Crystal record: Ru2PdAl3 (Cmmm)

Ru2PdAl3 was built from Ru2AuAl3 (Cmmm; itself a constructed crystal) by replacing Au by Pd.

r2SCAN: meta-GGA DFT (our DFT code), gave the structure
PBEsol: plane-wave DFT (our DFT code), relaxed for itself

Computing times, on virtual CPUs of a shared AMD EPYC server
Method | k-points | One run
r2SCAN (our DFT code) | 9×9×11 | 57 s on 1 CPU
PBEsol (our DFT code) | 9×9×11 | 38 s on 1 CPU
r2SCAN-L (VASP) | 9×9×11 | not given
LAK (VASP) | 9×9×11 | not given
HSE06 (our DFT code) | 7×7×9 | 40 s on 4 CPUs
PBEsol+DMFT (w2dynamics) | 12×8×8 | not given
One run is the wall time to compute the 6-atom cell from scratch, at fixed geometry with those k-points, plus any analysis of its bands, orbitals and charges, which differs between methods. DMFT's k-points and times are for primitive cells, which can have fewer atoms, and one run covers its bands and all the iterations of its loop.

The plasma energy is the unscreened one, from the bands' slopes on the Fermi surface, which was sampled on a fine grid of its own, and not on the k-mesh. It is not the plasmon's energy, which is shifted by transitions between bands. Among metals that have been measured, Drude fits to optical data mostly come within 10% of such values for simple and noble metals. They are up to about 40% lower for transition metals and their compounds, and lower still for strongly correlated ones. The mean over directions is a root mean square. The resistivity is only the part that phonons cause in a perfect, ordered crystal, by the Boltzmann equation with harmonic phonons and no thermal expansion. In tests, half of 74 compounds measured 1.1 to 2 times r2SCAN's value, or 1.2 to 2.1 times PBEsol's, in part from their defects. A quarter measured more, carbides often several times as much, and a few about a third less than was computed. The mean over directions is the inverse of the mean conductivity, and is near a polycrystal's value.

data_Ru2PdAl3
_symmetry_space_group_name_H-M 'Cmmm'
_symmetry_Int_Tables_number 65
_cell_length_a 4.191
_cell_length_b 12.634
_cell_length_c 3.046
_cell_angle_alpha 90
_cell_angle_beta 90
_cell_angle_gamma 90
loop_
_atom_site_label
_atom_site_fract_x
_atom_site_fract_y
_atom_site_fract_z
Al1 0 0.5 0.5
Al2 0 0.1742 0.5
Ru1 0 0.3383 0
Pd1 0 0 0

Property | Method and value
Formation energy (eV/atom) | r2SCAN gives −0.887, PBEsol gives −0.817
Volume per atom (Å³) | r2SCAN gives 13.44, PBEsol gives 13.35
Resistivity from phonons at 300 K (mean over directions), in μΩ cm | r2SCAN gives 4.43, PBEsol gives 4.59
Drude plasma energy (mean over directions), in eV | r2SCAN gives 4.96, PBEsol gives 4.84

It has no band gap in r2SCAN. It has none in HSE06 either. Dynamical mean-field theory (PBEsol+DMFT in w2dynamics; U = 4.7 eV and J = 0.62 eV on Ru d) describes the paramagnet at 600 K. Such results depend on U and J. The paramagnet is a Fermi liquid. It has a mass enhancement of 1.1 and no large unscreened d moment.

At 0 K, r2SCAN finds no imaginary vibration in a supercell of 216 atoms.